Relaxed surfaces of InTlSe2 (I-42d)

Miller indices refer to the conventional cell with roughly a = 7.4 Å, c = 9.1 Å. A slab's termination, or an adsorbate's site, needn't be the most stable one. Unless it was free, the lattice is the bulk crystal's, which may come from another functional.

A (102) slab (12 In, 24 Se and 12 Tl atoms), relaxed in r2SCAN+rVV10 with the first 16 atoms held:
48
Lattice="7.5768 0 0 0 17.3731 0 0 0 24.139" pbc="T T F"
Se 1.894 10.055 10.906
Tl 3.788 3.117 11.143
Se 1.409 5.288 11.143
Tl 3.788 7.46 11.143
In 3.788 11.803 11.143
Se 2.38 13.975 11.143
In 3.788 16.147 11.143
Se 1.894 0.522 11.381
Se 5.683 15.437 12.758
Se 6.168 1.984 12.996
In 0 4.156 12.996
Tl 0 8.499 12.996
Se 5.197 10.671 12.996
Tl 0 12.842 12.996
In 0 17.185 12.996
Se 5.683 5.904 13.233
Se 1.161 16.412 7.078
Tl 3.328 14.265 7.328
Se 1.155 12.142 7.397
Se 1.947 2.955 7.562
Se 1.902 7.095 7.697
Tl 3.46 10.129 7.749
In 2.675 0.602 8.238
In 3.221 5.04 8.239
Se 5.649 4.618 8.833
Se 4.947 17.101 9.039
In 0.017 10.791 9.196
Tl 7.522 14.742 9.237
In 7.511 6.471 9.288
Se 5.43 12.304 9.266
Se 6.173 8.621 9.509
Tl 7.161 1.995 9.593
Tl 3.373 13.964 14.546
Se 2.384 7.338 14.63
Tl 3.734 1.217 14.903
Se 1.642 3.655 14.873
In 3.806 5.168 14.943
In 3.723 9.488 14.852
Se 1.158 16.231 15.1
Se 1.861 11.34 15.306
In 7.01 10.919 15.9
In 6.463 15.357 15.901
Tl 7.249 5.829 16.39
Se 5.691 8.864 16.442
Se 5.736 13.004 16.577
Se 4.944 3.817 16.742
Tl 7.117 1.694 16.811
Se 4.95 16.92 17.061

A (112) slab (16 In, 32 Se and 16 Tl atoms), relaxed in r2SCAN+rVV10 with the first 24 atoms held:
64
Lattice="10.7151 0 0 0 13.6752 0 0 0 27.7153" pbc="T T F"
Tl 2.679 1.861 11.574
In 8.036 1.861 11.574
In 0 5.279 11.574
Tl 5.358 5.279 11.574
Tl 2.679 8.698 11.574
In 8.036 8.698 11.574
In 0 12.117 11.574
Tl 5.358 12.117 11.574
Se 7.693 0.691 13.858
Se 0.343 4.109 13.858
Se 7.693 7.528 13.858
Se 0.343 10.947 13.858
Se 3.022 0.152 14.284
Se 5.014 3.571 14.284
Se 3.022 6.99 14.284
Se 5.014 10.409 14.284
Tl 0 1.081 14.903
In 5.358 1.081 14.903
In 2.679 4.5 14.903
Tl 8.036 4.5 14.903
Tl 0 7.919 14.903
In 5.358 7.919 14.903
In 2.679 11.338 14.903
Tl 8.036 11.338 14.903
Tl 7.867 12.079 6.503
Se 7.517 9.171 6.675
Se 0.412 12.327 7.002
Se 5.392 4.978 7.628
Se 2.971 8.702 7.714
Se 2.518 1.614 7.817
Tl 10.134 1.32 7.913
In 5.418 9.624 8.037
Se 5.167 12.167 8.203
Tl 10.384 9.717 8.275
In 2.609 12.699 8.254
Tl 8.062 6.644 8.409
In 3.591 6.486 8.631
In 4.435 2.924 8.785
Se 2.392 4.867 10.235
Se 5.789 8.188 10.292
Se 5.682 1.471 10.486
Se 8.451 11.112 10.725
Se 2.36 11.736 10.673
Se 8.393 4.341 10.905
Se 10.383 0.936 10.999
Se 10.441 7.769 11.058
Se 2.034 3.26 17.098
Se 2.255 10.029 17.144
Se 5.835 6.698 17.183
Se 5.846 13.671 17.197
In 10.68 10.906 17.518
In 8.171 7.475 17.554
Se 8.182 3.101 17.727
Se 10.539 13.434 17.767
Se 10.476 6.57 17.886
Se 8.313 10.051 17.86
In 8.16 0.574 18.359
In 10.507 3.971 18.376
Tl 2.195 1.035 19.38
Tl 3.127 4.903 19.421
Tl 5.649 11.507 19.363
Tl 5.406 2.111 19.467
Se 7.146 0.086 20.64
Se 0.862 3.306 20.588
